Relaxed structures: SnSb2Te4 on WSTe

In the stack, the two sheets are strained by up to about 3% to share a cell.

The stack (S7Sb8Sn4Te23W7), relaxed in r2SCAN+rVV10:
49
Lattice="8.7533 0 0 -4.3766 7.5806 0 0 0 32.2379" pbc="T T F"
S 3.751 0.719 6.982
S 0.62 1.805 6.985
S 6.256 2.886 6.982
S 3.125 3.974 6.98
S 0 5.053 6.981
S -3.125 6.141 6.985
S 2.503 7.219 6.986
W 0 0 8.482
W 5.627 1.08 8.473
W 2.499 2.166 8.467
W -0.624 3.251 8.476
W 5.006 4.333 8.468
W 1.873 5.417 8.474
W -1.25 6.495 8.475
Te 3.745 0.726 10.382
Te 0.628 1.811 10.394
Te 6.249 2.882 10.385
Te 3.132 3.971 10.374
Te 0.002 5.055 10.396
Te -3.124 6.132 10.395
Te 2.5 7.218 10.398
Te 0.306 0.168 14.193
Te 4.698 0.166 14.201
Te -1.877 3.968 14.199
Te 2.486 3.959 14.209
Sb 0.312 2.697 15.841
Sb 4.688 2.696 15.843
Sb -1.88 6.484 15.839
Sb 2.497 6.491 15.842
Te 2.498 1.435 17.815
Te 6.872 1.432 17.817
Te 0.309 5.223 17.816
Te 4.69 5.223 17.816
Sn 0.311 0.17 19.71
Sn 4.688 0.17 19.709
Sn -1.878 3.961 19.709
Sn 2.498 3.96 19.71
Te 0.311 2.697 21.592
Te 4.687 2.697 21.593
Te -1.878 6.487 21.593
Te 2.499 6.487 21.592
Sb 2.498 1.434 23.582
Sb 6.874 1.434 23.583
Sb 0.31 5.224 23.583
Sb 4.686 5.224 23.582
Te 0.31 0.17 25.214
Te 4.687 0.17 25.214
Te -1.878 3.96 25.214
Te 2.499 3.961 25.214
